Relaxed structures from a DFT study of interstitial H near the interface of Al2O3 on 4H-SiC(0001)

They can include metastable forms and reference structures, such as a clean host or a free molecule. Learned potentials proposed many of the starting structures, and made any amorphous part.

A periodic cell (Al50C75H5O81Si75, charge -1), relaxed in HSE06:
286
Lattice="11.0974 0 0 -0.4268 11.0892 0 0.2194 0.2714 24.2736" pbc="T T T"
C 8.159 0.801 0.123
C 10.311 3.088 0.225
C 7.299 3.752 0.215
C 4.266 4.442 0.177
C 6.466 6.662 0.229
C 0.42 8.218 0.195
C 5.565 9.633 0.182
C 0.042 0.099 0.285
C 5.157 1.527 0.318
C 3.414 7.523 0.282
C 8.657 8.92 0.259
C 2.573 10.486 0.268
C 2.2 2.342 0.364
C 1.275 5.242 0.364
C 9.443 5.988 0.424
Si 6.465 0.273 0.802
Si 8.591 2.527 0.792
Si 5.591 3.279 0.846
Si 4.721 6.198 0.769
Si 6.873 8.41 0.794
Si 0.444 1.848 0.883
Si 7.714 5.457 0.903
Si 1.683 7.025 0.861
Si 3.901 9.22 0.905
Si 0.857 9.908 0.878
Si 8.984 10.69 0.854
Si 3.472 1.081 0.983
Si 2.619 4.063 0.996
Si 10.688 4.75 1.049
Si 9.898 7.711 0.982
C 6.447 0.316 2.72
C 8.58 2.54 2.721
C 5.582 3.289 2.748
C 4.714 6.243 2.704
C 6.884 8.458 2.711
C 3.451 1.078 2.825
C 0.472 1.823 2.776
C 2.597 4.043 2.842
C 7.711 5.489 2.785
C 1.726 6.987 2.767
C 9.861 7.726 2.836
C 3.867 9.226 2.776
C 0.893 9.945 2.77
C 9.004 10.688 2.75
C 10.697 4.761 2.879
Si 1.735 0.578 3.416
Si 9.848 1.323 3.389
Si 6.872 2.05 3.359
Si 3.891 2.81 3.433
Si 8.975 4.256 3.428
Si 5.996 5.017 3.384
Si 3.023 5.781 3.408
Si 8.139 7.225 3.398
Si 5.161 7.97 3.353
Si 2.162 8.712 3.405
Si 10.279 9.462 3.413
Si 7.296 10.184 3.369
Si 4.322 10.933 3.409
Si 0.889 3.533 3.457
Si 0.037 6.5 3.455
C 1.736 0.587 5.302
C 9.845 1.333 5.285
C 6.859 2.065 5.262
C 3.877 2.81 5.314
C 0.886 3.542 5.329
C 8.981 4.278 5.31
C 5.994 5.028 5.279
C 3.016 5.776 5.296
C 0.028 6.504 5.327
C 8.134 7.241 5.285
C 5.149 7.982 5.259
C 2.159 8.719 5.293
C 10.275 9.471 5.299
C 7.287 10.196 5.265
C 4.303 10.94 5.291
Si 6.437 0.343 5.899
Si 3.447 1.081 5.928
Si 0.454 1.815 5.932
Si 8.556 2.557 5.918
Si 5.589 3.303 5.917
Si 2.595 4.049 5.932
Si 10.693 4.776 5.94
Si 7.701 5.521 5.916
Si 4.723 6.264 5.912
Si 1.734 6.998 5.936
Si 9.839 7.744 5.922
Si 6.855 8.475 5.896
Si 3.866 9.216 5.912
Si 0.886 9.952 5.931
Si 8.989 10.697 5.912
C 6.427 0.35 7.774
C 3.442 1.092 7.808
C 0.454 1.821 7.806
C 8.55 2.569 7.8
C 5.59 3.314 7.802
C 2.591 4.057 7.808
C 10.688 4.784 7.818
C 7.703 5.54 7.796
C 4.718 6.271 7.793
C 1.722 6.998 7.812
C 9.831 7.756 7.798
C 6.846 8.486 7.772
C 3.852 9.227 7.799
C 0.885 9.952 7.812
C 8.984 10.705 7.795
Si 8.121 0.842 8.427
Si 5.157 1.583 8.431
Si 2.166 2.332 8.436
Si 10.26 3.05 8.429
Si 4.303 4.543 8.433
Si 9.408 6.036 8.438
Si 6.421 6.772 8.431
Si 3.428 7.496 8.431
Si 0.441 8.229 8.448
Si 8.542 8.983 8.428
Si 5.569 9.715 8.404
Si 10.701 11.179 8.434
Si 7.293 3.828 8.45
Si 1.3 5.274 8.458
Si 2.577 10.471 8.475
C 8.104 0.846 10.311
C 5.171 1.597 10.303
C 2.167 2.356 10.312
C 10.248 3.042 10.303
C 4.311 4.541 10.321
C 9.41 6.059 10.309
C 6.411 6.794 10.315
C 3.405 7.498 10.303
C 0.429 8.221 10.335
C 8.521 8.998 10.318
C 5.551 9.718 10.268
C 10.703 11.168 10.314
C 7.312 3.867 10.359
C 1.287 5.267 10.359
C 2.567 10.498 10.396
Si 6.397 0.324 10.946
Si 0.464 1.821 10.877
Si 8.541 2.563 10.904
Si 5.621 3.318 10.907
Si 2.599 4.068 10.947
Si 10.643 4.781 10.932
Si 4.708 6.286 10.919
Si 6.802 8.516 10.94
Si 3.85 9.227 10.902
Si 8.976 10.724 10.902
Si 3.464 1.176 11.009
Si 7.72 5.636 11.01
Si 1.71 6.989 10.958
Si 9.803 7.776 10.953
Si 0.864 9.923 10.991
H 0.498 1.773 12.35
H 4.701 6.279 12.405
O 10.472 4.722 12.513
O 3.944 9.182 12.506
O 9.063 10.774 12.533
O 6.338 0.158 12.567
O 3.53 1.522 12.581
O 8.473 2.478 12.567
O 5.701 3.261 12.562
O 2.779 4.141 12.608
O 7.786 5.956 12.605
O 1.76 6.95 12.601
O 9.614 7.953 12.602
O 6.712 8.549 12.633
O 0.767 9.652 12.622
Al 5.364 9.726 13.43
Al 4.129 2.93 13.509
Al 8.01 7.513 13.551
Al 9.471 4.018 13.74
Al 10.132 9.405 13.714
Al 9.623 1.019 13.763
Al 6.955 2.433 13.795
Al 1.823 8.366 13.789
Al 2.554 5.327 13.993
O 10.427 2.567 14.145
O 10.507 11.06 14.427
O 8.059 1.093 14.646
O 7.823 3.834 14.561
H 4.795 8.522 14.579
O 8.559 8.999 14.606
O 2.531 9.882 14.58
O 5.32 2.142 14.656
O 3.955 4.368 14.718
O 2.744 6.945 14.766
O 0.275 8.514 14.8
Al 1.148 11.005 14.858
O 2.053 1.595 14.998
O 1.28 4.456 15.01
Al 0.759 2.718 15.144
O 9.831 5.186 15.091
O 5.34 10.615 15.149
O 7.68 6.837 15.24
Al 8.02 5.158 15.731
Al 3.903 9.48 15.778
Al 6.838 11.255 15.866
Al 0.187 5.433 16.029
Al 4.856 1.252 16.096
Al 8.16 8.389 16.245
Al 4.485 4.293 16.393
Al 2.885 7.083 16.525
Al 0.402 8.527 16.638
O 0.602 10.559 16.6
O 10.949 2.295 16.678
O 6.272 4.362 16.759
O 1.009 6.79 16.759
O 2.332 8.78 16.824
O 3.546 10.995 16.85
O 6.459 1.374 16.937
O 4.532 7.865 16.895
O 7.457 10.033 16.962
O 4.125 2.662 17.076
O 9.707 8.393 17.167
O 8.913 5.044 17.338
O 3.285 5.42 17.262
Al 0.298 0.828 17.552
Al 6.864 2.94 17.701
O 0.368 4.605 17.661
O 7.307 7.433 17.728
Al 2.059 10.374 17.712
Al 10.058 3.506 17.783
O 8.543 2.597 18.121
Al 5.638 7.731 18.225
O 1.925 1.015 18.302
Al 1.902 5.13 18.394
Al 8.659 6.462 18.364
Al 3.32 2.063 18.511
O 0.579 8.982 18.628
O 9.719 11.185 18.586
Al 7.14 10.279 18.725
O 5.582 9.434 18.92
Al 9.918 9.03 18.979
O 2.408 3.492 19.181
O 10.638 2.597 19.289
O 2.737 9.933 19.267
Al 9.183 1.425 19.413
O 6.176 3.437 19.37
O 9.824 7.211 19.443
O 4.624 1.143 19.465
O 5.376 6.424 19.543
O 7.395 0.78 19.587
O 8.224 9.284 19.645
O 1.728 6.385 19.682
Al 4.323 10.425 19.652
O 8.139 5.498 19.777
Al 1.808 8.402 19.801
Al 6.488 5.088 19.956
Al 1.043 2.821 20.112
Al 5.937 2.011 20.44
O 3.381 8.101 20.625
Al 9.434 6.275 20.934
O 1.536 1.339 21.033
O 10.225 9.664 21.012
Al 4.435 6.866 21.056
O 9.623 1.119 21.219
O 0.714 4.156 21.204
Al 1.521 5.798 21.416
Al 8.522 9.174 21.435
O 4.503 10.306 21.427
Al 11.17 0.245 21.496
O 1.386 9.096 21.498
O 4.432 2.532 21.608
O 3.436 5.455 21.617
O 11.037 6.833 21.735
O 8.291 7.383 21.738
O 7.212 2.327 21.796
O 6.457 5.13 21.796
O 5.727 7.859 21.863
O 9.262 4.679 22.02
Al 3.031 9.317 22.035
O 7.258 10.34 21.983
Al 2.996 1.431 22.121
Al 8.255 0.926 22.379
Al 7.668 3.944 22.522
Al -0.005 8.536 22.496
Al 5.738 9.58 22.491
Al 3.952 4.048 22.618
Al 6.885 6.772 22.577
Al 10.857 4.207 22.734
O 2.767 10.959 23.045
O 0.399 0.376 23.149
O 3.535 8.068 23.148
O 9.346 9.155 23.144
O 2.616 2.806 23.183
O 1.232 5.261 23.227
H 5.351 1.795 23.498
H 9.716 6.303 23.611

A periodic cell (Al50C75H5O81Si75, net moment 1 μB), relaxed in HSE06:
286
Lattice="11.0974 0 0 -0.4268 11.0892 0 0.2194 0.2714 24.2736" pbc="T T T"
C 8.16 0.801 0.121
C 10.311 3.087 0.223
C 7.299 3.752 0.212
C 4.266 4.444 0.175
C 6.465 6.662 0.227
C 0.417 8.218 0.194
C 5.564 9.635 0.181
C 0.04 0.101 0.276
C 5.158 1.529 0.315
C 3.411 7.528 0.28
C 8.656 8.919 0.256
C 2.57 10.49 0.262
C 2.201 2.344 0.358
C 1.272 5.24 0.358
C 9.442 5.987 0.422
Si 6.467 0.272 0.799
Si 8.591 2.526 0.789
Si 5.594 3.28 0.843
Si 4.722 6.197 0.768
Si 6.872 8.408 0.792
Si 0.447 1.849 0.881
Si 7.714 5.456 0.9
Si 1.683 7.024 0.861
Si 3.903 9.222 0.906
Si 0.859 9.903 0.876
Si 8.983 10.687 0.853
Si 3.475 1.082 0.981
Si 2.623 4.063 0.994
Si 10.687 4.747 1.047
Si 9.897 7.708 0.98
C 6.447 0.318 2.718
C 8.579 2.542 2.719
C 5.581 3.291 2.746
C 4.712 6.246 2.702
C 6.882 8.459 2.709
C 9.004 10.689 2.748
C 3.45 1.079 2.823
C 0.472 1.824 2.774
C 2.595 4.045 2.84
C 7.71 5.49 2.783
C 1.724 6.987 2.766
C 9.86 7.727 2.834
C 3.865 9.228 2.775
C 0.891 9.947 2.766
C 10.695 4.761 2.877
Si 1.736 0.579 3.414
Si 9.848 1.324 3.387
Si 6.872 2.051 3.357
Si 3.892 2.811 3.431
Si 8.974 4.256 3.426
Si 5.996 5.017 3.383
Si 3.023 5.781 3.408
Si 8.138 7.224 3.397
Si 5.162 7.97 3.353
Si 2.162 8.712 3.403
Si 10.278 9.462 3.411
Si 7.295 10.185 3.367
Si 4.323 10.934 3.408
Si 0.888 3.533 3.455
Si 0.035 6.499 3.453
C 1.735 0.589 5.3
C 9.844 1.335 5.283
C 6.857 2.068 5.26
C 3.876 2.812 5.312
C 0.884 3.544 5.327
C 8.979 4.281 5.309
C 5.992 5.03 5.277
C 3.014 5.779 5.295
C 0.026 6.505 5.325
C 8.132 7.243 5.283
C 5.147 7.984 5.258
C 2.157 8.72 5.291
C 10.274 9.473 5.296
C 7.286 10.198 5.262
C 4.301 10.943 5.289
Si 6.435 0.347 5.897
Si 3.444 1.083 5.927
Si 0.452 1.818 5.93
Si 8.554 2.56 5.917
Si 5.587 3.306 5.916
Si 2.592 4.052 5.932
Si 10.69 4.779 5.939
Si 7.699 5.524 5.915
Si 4.721 6.267 5.912
Si 1.73 7.001 5.935
Si 9.835 7.747 5.92
Si 6.852 8.479 5.894
Si 3.863 9.219 5.91
Si 0.883 9.955 5.93
Si 8.986 10.701 5.91
C 6.426 0.352 7.771
C 3.441 1.094 7.806
C 0.453 1.822 7.805
C 8.548 2.57 7.798
C 5.589 3.316 7.801
C 2.589 4.059 7.807
C 10.686 4.786 7.816
C 7.702 5.542 7.795
C 4.717 6.272 7.792
C 1.72 6.999 7.81
C 9.829 7.758 7.795
C 6.845 8.488 7.77
C 3.85 9.229 7.796
C 0.883 9.953 7.81
C 8.983 10.707 7.792
Si 11.124 0.094 8.436
Si 8.118 0.847 8.428
Si 5.154 1.587 8.432
Si 2.162 2.337 8.438
Si 10.256 3.053 8.431
Si 4.3 4.547 8.436
Si 9.404 6.04 8.44
Si 6.418 6.776 8.432
Si 3.423 7.5 8.432
Si 0.436 8.233 8.45
Si 8.538 8.987 8.43
Si 5.565 9.719 8.405
Si 7.29 3.832 8.453
Si 1.296 5.278 8.461
Si 2.573 10.475 8.476
C 8.103 0.847 10.309
C 5.171 1.598 10.302
C 2.166 2.358 10.311
C 10.248 3.042 10.303
C 4.309 4.543 10.322
C 9.408 6.062 10.307
C 6.409 6.796 10.313
C 3.403 7.5 10.301
C 0.426 8.223 10.331
C 8.519 9 10.317
C 5.55 9.719 10.264
C 10.702 11.17 10.312
C 7.311 3.869 10.358
C 1.285 5.269 10.359
C 2.565 10.501 10.393
Si 0.466 1.821 10.883
Si 8.541 2.562 10.911
Si 5.623 3.318 10.915
Si 10.643 4.78 10.937
Si 4.709 6.287 10.925
Si 6.803 8.515 10.947
Si 3.853 9.226 10.905
Si 8.977 10.723 10.909
Si 6.399 0.321 10.952
Si 3.467 1.174 11.013
Si 2.6 4.069 10.956
Si 7.721 5.635 11.015
Si 1.71 6.991 10.962
Si 9.804 7.775 10.959
Si 0.865 9.921 10.997
H 0.502 1.774 12.355
H 4.702 6.283 12.409
O 10.466 4.723 12.514
O 3.947 9.185 12.504
O 9.062 10.778 12.534
O 6.337 0.154 12.567
O 3.53 1.522 12.58
O 8.468 2.479 12.567
O 5.699 3.261 12.565
O 2.777 4.142 12.612
O 7.782 5.96 12.604
O 1.756 6.96 12.598
O 9.614 7.952 12.603
O 6.712 8.549 12.633
O 0.765 9.652 12.622
Al 5.363 9.724 13.44
Al 4.131 2.923 13.52
Al 8.009 7.513 13.558
Al 10.136 9.399 13.724
Al 9.628 1.013 13.774
Al 6.959 2.432 13.804
Al 9.475 4.018 13.751
Al 1.825 8.36 13.8
Al 2.557 5.314 14.01
O 10.431 2.564 14.142
O 10.512 11.056 14.428
O 8.06 1.092 14.648
O 7.826 3.835 14.562
H 4.793 8.517 14.575
O 8.56 8.997 14.607
O 2.534 9.877 14.58
O 5.324 2.134 14.657
O 3.958 4.36 14.723
O 2.745 6.938 14.765
O 0.276 8.508 14.804
Al 1.154 11.005 14.864
O 2.06 1.596 14.992
O 1.279 4.452 15.015
Al 0.761 2.714 15.149
O 9.831 5.188 15.094
O 7.678 6.836 15.241
O 5.344 10.609 15.151
Al 8.015 5.157 15.738
Al 3.906 9.476 15.785
Al 6.84 11.252 15.87
Al 0.186 5.431 16.035
Al 4.858 1.25 16.102
Al 8.161 8.387 16.248
Al 4.491 4.293 16.399
Al 2.888 7.082 16.527
Al 0.404 8.523 16.643
O 0.606 10.559 16.602
O 10.949 2.29 16.678
O 6.279 4.362 16.757
O 1.014 6.786 16.764
O 2.333 8.778 16.826
O 6.462 1.371 16.939
O 4.535 7.868 16.889
O 3.549 10.993 16.852
O 7.46 10.031 16.964
O 4.13 2.662 17.078
O 9.709 8.389 17.166
O 8.914 5.041 17.341
O 3.29 5.421 17.262
Al 0.3 0.827 17.557
Al 6.869 2.938 17.701
O 0.369 4.601 17.663
O 7.31 7.431 17.728
Al 2.061 10.373 17.715
Al 10.059 3.502 17.784
O 8.546 2.592 18.121
Al 5.641 7.731 18.221
O 1.927 1.015 18.305
Al 1.904 5.13 18.391
Al 8.663 6.462 18.365
Al 3.322 2.064 18.512
O 0.579 8.982 18.628
O 9.724 11.178 18.592
Al 7.139 10.278 18.726
O 5.582 9.432 18.921
Al 9.916 9.031 18.974
O 2.412 3.493 19.182
O 10.641 2.591 19.289
O 2.737 9.93 19.269
Al 9.186 1.422 19.413
O 6.181 3.435 19.368
O 9.825 7.214 19.445
O 4.625 1.143 19.467
O 5.378 6.421 19.536
O 7.395 0.779 19.593
O 8.224 9.285 19.647
Al 4.323 10.426 19.649
O 1.728 6.385 19.679
O 8.14 5.499 19.78
Al 1.807 8.399 19.798
Al 6.49 5.086 19.951
Al 1.047 2.819 20.108
Al 5.946 2.006 20.433
O 3.377 8.096 20.629
Al 9.433 6.275 20.932
O 1.538 1.338 21.034
Al 4.437 6.861 21.043
O 10.225 9.66 21.02
O 9.626 1.116 21.221
O 0.717 4.153 21.204
Al 1.523 5.796 21.409
Al 8.519 9.172 21.432
O 4.5 10.306 21.428
Al 11.174 0.242 21.489
O 1.385 9.098 21.498
O 4.436 2.532 21.609
O 3.436 5.456 21.616
O 11.038 6.829 21.738
O 8.292 7.382 21.742
O 7.212 2.326 21.798
O 6.454 5.128 21.794
O 5.721 7.856 21.863
O 9.261 4.679 22.022
Al 3.031 9.315 22.027
O 7.257 10.337 21.986
Al 3.002 1.433 22.113
Al 8.255 0.924 22.372
Al 7.668 3.943 22.516
Al -0.008 8.534 22.485
Al 5.735 9.578 22.485
Al 3.957 4.048 22.609
Al 6.882 6.77 22.571
Al 10.856 4.204 22.726
O 2.765 10.961 23.047
O 0.397 0.38 23.149
O 9.344 9.155 23.147
O 2.619 2.805 23.183
O 1.232 5.258 23.229
O 3.533 8.076 23.154
H 5.351 1.798 23.495
H 9.715 6.302 23.608

A periodic cell (Al50C75H4O81Si75), relaxed in r2SCAN:
285
Lattice="11.0974 0 0 -0.4268 11.0892 0 0.2194 0.2714 24.2736" pbc="T T T"
C 8.171 0.775 0.111
C 10.318 3.059 0.223
C 7.306 3.727 0.209
C 4.267 4.416 0.17
C 6.48 6.638 0.228
C 0.432 8.176 0.206
C 5.578 9.603 0.191
C 0.073 0.079 0.303
C 5.169 1.491 0.294
C 3.427 7.484 0.287
C 8.681 8.903 0.254
C 2.581 10.419 0.344
C 2.218 2.288 0.353
C 1.284 5.205 0.38
C 9.452 5.957 0.428
Si 6.475 0.244 0.796
Si 8.591 2.502 0.787
Si 5.595 3.247 0.826
Si 4.733 6.16 0.766
Si 6.886 8.38 0.79
Si 8.989 10.666 0.836
Si 0.445 1.842 0.911
Si 7.72 5.427 0.903
Si 1.702 6.984 0.871
Si 3.925 9.168 0.925
Si 0.87 9.847 0.915
Si 3.508 1.037 0.984
Si 2.637 4.027 0.985
Si 9.906 7.676 0.986
Si 10.698 4.721 1.058
C 6.464 0.28 2.72
C 8.595 2.503 2.723
C 5.597 3.248 2.742
C 4.733 6.204 2.709
C 6.906 8.42 2.713
C 9.027 10.655 2.74
C 3.47 1.037 2.827
C 0.491 1.788 2.786
C 2.613 3.999 2.837
C 7.727 5.451 2.79
C 1.746 6.946 2.778
C 9.875 7.687 2.841
C 3.889 9.18 2.792
C 0.9 9.902 2.792
C 10.712 4.722 2.887
Si 1.756 0.538 3.424
Si 9.861 1.287 3.397
Si 6.886 2.011 3.363
Si 3.911 2.77 3.434
Si 8.99 4.216 3.435
Si 6.013 4.974 3.388
Si 3.045 5.736 3.414
Si 8.155 7.183 3.41
Si 5.186 7.924 3.366
Si 2.184 8.667 3.421
Si 10.289 9.42 3.426
Si 7.314 10.146 3.371
Si 4.343 10.889 3.417
Si 0.909 3.499 3.466
Si 0.055 6.46 3.465
C 1.758 0.539 5.309
C 9.869 1.285 5.295
C 6.881 2.014 5.274
C 3.901 2.761 5.317
C 0.911 3.494 5.338
C 9.005 4.228 5.321
C 6.019 4.979 5.288
C 3.043 5.724 5.308
C 0.055 6.456 5.339
C 8.157 7.193 5.302
C 5.178 7.93 5.275
C 2.187 8.67 5.31
C 10.294 9.422 5.309
C 7.311 10.147 5.274
C 4.327 10.89 5.303
Si 6.461 0.289 5.916
Si 3.47 1.032 5.93
Si 0.479 1.768 5.942
Si 8.578 2.507 5.932
Si 5.612 3.254 5.923
Si 2.622 3.996 5.944
Si 7.726 5.469 5.93
Si 4.751 6.212 5.929
Si 9.864 7.693 5.936
Si 6.879 8.426 5.923
Si 3.9 9.162 5.927
Si 0.907 9.901 5.937
Si 9.011 10.649 5.924
Si 10.718 4.726 5.951
Si 1.764 6.947 5.951
C 6.451 0.286 7.801
C 3.468 1.034 7.811
C 0.484 1.766 7.823
C 8.575 2.509 7.82
C 5.615 3.259 7.81
C 2.62 3.993 7.827
C 10.721 4.726 7.831
C 7.738 5.477 7.812
C 4.752 6.214 7.819
C 1.764 6.94 7.833
C 9.867 7.697 7.811
C 6.876 8.428 7.811
C 3.894 9.164 7.821
C 0.912 9.894 7.819
C 9.01 10.65 7.808
Si 8.145 0.78 8.446
Si 5.181 1.531 8.43
Si 10.287 2.992 8.444
Si 4.332 4.486 8.449
Si 8.581 8.924 8.447
Si 10.727 11.123 8.442
Si 2.196 2.266 8.452
Si 7.315 3.768 8.465
Si 1.334 5.214 8.467
Si 9.442 5.977 8.453
Si 6.463 6.7 8.464
Si 3.47 7.44 8.463
Si 0.478 8.167 8.458
Si 5.601 9.654 8.466
Si 2.615 10.402 8.456
C 8.124 0.774 10.34
C 5.18 1.544 10.3
C 10.275 2.98 10.325
C 4.331 4.481 10.344
C 9.46 5.994 10.323
C 8.577 8.932 10.325
C 10.732 11.11 10.324
C 2.202 2.272 10.36
C 7.324 3.789 10.382
C 1.332 5.198 10.37
C 6.469 6.697 10.351
C 3.46 7.436 10.36
C 0.487 8.155 10.351
C 5.589 9.649 10.372
C 2.614 10.414 10.358
Si 0.479 1.755 10.911
Si 8.559 2.495 10.906
Si 5.621 3.258 10.938
Si 9.002 10.65 10.92
Si 6.41 0.29 10.985
Si 3.492 1.055 10.96
Si 2.627 3.995 10.956
Si 10.694 4.721 10.952
Si 7.79 5.535 11.046
Si 4.767 6.212 10.958
Si 1.756 6.913 10.975
Si 9.862 7.716 10.971
Si 6.878 8.418 11.007
Si 3.881 9.159 10.968
Si 0.912 9.875 10.957
H 0.508 1.712 12.386
H 4.733 6.184 12.449
O 10.587 4.665 12.536
O 6.19 0.353 12.616
O 3.63 1.139 12.634
O 8.443 2.432 12.566
O 5.599 3.18 12.609
O 2.769 4.009 12.635
O 1.84 6.867 12.639
O 9.756 7.896 12.623
O 6.917 8.287 12.605
O 3.759 9.253 12.62
O 0.895 9.681 12.602
O 9.085 10.736 12.554
O 8.01 5.703 12.677
Al 4.263 10.83 13.492
Al 3.982 2.877 13.58
Al 8.123 7.437 13.568
Al 6.906 2.352 13.75
Al 9.357 4.122 13.673
Al 2.022 8.494 13.683
Al 10.186 9.442 13.7
Al 9.576 1.056 13.76
Al 2.562 5.435 13.929
O 10.331 2.635 14.151
O 10.512 11.139 14.408
O 7.968 1.027 14.607
O 5.117 1.915 14.638
O 7.74 3.769 14.584
O 8.712 8.919 14.621
O 2.727 10.162 14.602
O 3.928 4.39 14.732
O 2.894 7.099 14.731
O 2.071 1.731 14.843
O 0.483 8.756 14.779
Al 1.128 11.099 14.865
O 1.266 4.582 14.952
Al 0.723 2.833 15.051
O 9.756 5.249 15.059
O 5.183 10.416 15.116
O 7.617 6.835 15.241
Al 7.908 5.142 15.727
Al 6.683 11.18 15.776
Al 0.139 5.525 15.967
Al 3.85 9.62 16.067
Al 8.15 8.395 16.224
Al 4.731 1.416 16.273
Al 4.442 4.417 16.416
Al 2.857 7.178 16.492
O 11.015 2.403 16.639
O 0.991 6.907 16.636
Al 0.396 8.638 16.606
O 0.63 10.709 16.611
O 6.238 4.398 16.699
O 4.546 8.009 16.832
O 6.397 1.392 16.872
O 2.331 8.9 16.852
O 7.371 10.019 16.901
O 3.501 11.129 17.02
O 9.717 8.484 17.142
O 4.057 2.809 17.166
O 8.851 5.057 17.321
O 3.255 5.549 17.267
Al 0.283 0.959 17.567
Al 6.886 2.963 17.637
O 0.327 4.732 17.62
Al 10.036 3.579 17.721
O 7.292 7.457 17.723
Al 1.963 10.471 17.857
O 8.561 2.577 17.969
Al 5.628 7.796 18.225
O 1.887 1.133 18.386
Al 1.86 5.198 18.4
Al 8.635 6.471 18.362
Al 3.305 2.169 18.642
O 0.592 9.082 18.614
O 9.741 11.238 18.59
Al 7.107 10.311 18.68
O 5.528 9.501 18.915
Al 9.904 9.062 18.957
O 10.579 2.672 19.244
O 2.346 3.59 19.21
O 6.263 3.498 19.272
Al 9.133 1.468 19.351
O 9.83 7.236 19.409
O 2.716 10.022 19.36
O 7.415 0.805 19.504
O 4.628 1.248 19.52
O 5.356 6.469 19.526
O 8.188 9.297 19.593
O 1.679 6.453 19.672
Al 4.317 10.535 19.722
O 8.138 5.531 19.78
Al 1.79 8.439 19.823
Al 6.475 5.125 19.955
Al 0.977 2.853 20.097
Al 5.9 2.206 20.473
O 3.366 8.129 20.619
Al 9.434 6.288 20.917
O 10.187 9.641 20.935
O 1.336 1.316 20.986
Al 4.426 6.902 21.07
O 9.562 1.134 21.193
O 0.681 4.176 21.203
Al 1.521 5.813 21.42
Al 8.488 9.177 21.388
Al 10.6 11.298 21.374
O 4.728 3.006 21.494
O 1.355 9.119 21.522
O 4.496 10.314 21.477
O 3.381 5.539 21.639
O 11.032 6.834 21.734
O 8.314 7.413 21.742
O 7.272 2.361 21.763
O 6.498 5.203 21.789
O 5.74 7.886 21.857
O 9.253 4.706 22.026
Al 3.029 9.315 22.04
O 7.252 10.348 21.967
Al 8.214 0.943 22.364
Al 7.65 3.969 22.511
Al 0 8.489 22.519
Al 5.739 9.592 22.499
Al 2.13 1.149 22.566
Al 3.964 4.088 22.568
Al 6.9 6.8 22.574
Al 10.835 4.22 22.736
O 0.512 0.495 23.089
O 2.64 2.737 23.114
O 3.532 8.041 23.138
O 9.397 9.217 23.112
O 2.692 10.862 23.104
O 1.22 5.243 23.23
H 5.304 1.763 23.473
H 9.719 6.274 23.614
